Relaxed structures: P21/c TaON(100) on Pca21 HfO2(100)

1 cell of TaON(100) on 1 of HfO2(100), with [010] along [010]; the film is strained by −0.3% and −2.6% in the plane and +1.1% along its normal. The learned potential PET-MAD placed the film on the substrate, for up to three pairs of terminations. DFT then relaxed up to 6 Å on each side of the interface, with the rest of the substrate held and the rest of the film rigid, and the same atoms of each slab alone.

The strained slab of P21/c TaON(100) alone (16 N, 16 O and 16 Ta atoms), relaxed in r2SCAN+rVV10:
48
Lattice="5.0147 0 0 0 5.0371 0 0 0 33.6" pbc="T T F"
O 0.695 0.899 7.284
O 0.277 3.417 7.284
Ta 4.597 1.945 8.421
Ta 1.389 4.464 8.421
N 3.029 0.736 9.034
N 2.958 3.255 9.033
N 0.461 0.66 9.774
N 0.51 3.179 9.774
Ta 2.002 1.961 10.407
Ta 3.984 4.479 10.407
O 2.586 0.262 11.529
O 3.4 2.78 11.528
O 0.914 1.983 12.19
O 0.058 4.502 12.19
Ta 1.515 0.267 13.3
Ta 4.471 2.784 13.3
N 3.017 1.592 14.054
N 2.968 4.11 14.054
N 0.462 1.458 14.601
N 0.507 3.977 14.601
Ta 4.022 0.265 15.357
Ta 1.962 2.784 15.356
O 2.606 1.105 16.491
O 3.378 3.624 16.489
O 0.101 0.227 17.11
O 0.868 2.744 17.108
Ta 1.515 1.068 18.243
Ta 4.471 3.585 18.243
N 3.017 2.393 18.997
N 2.968 4.911 18.997
N 0.462 2.26 19.544
N 0.507 4.778 19.544
Ta 4.022 1.067 20.3
Ta 1.962 3.585 20.299
O 2.569 1.882 21.403
O 3.416 4.402 21.403
O 0.084 1.052 22.073
O 0.885 3.568 22.072
Ta 1.467 1.891 23.198
Ta 4.521 4.41 23.201
N 2.957 0.665 23.833
N 3.027 3.183 23.833
N 0.495 0.585 24.574
N 0.475 3.102 24.573
Ta 3.9 1.88 25.185
Ta 2.085 4.4 25.183
O 3.105 0.513 26.338
O 2.882 3.032 26.338
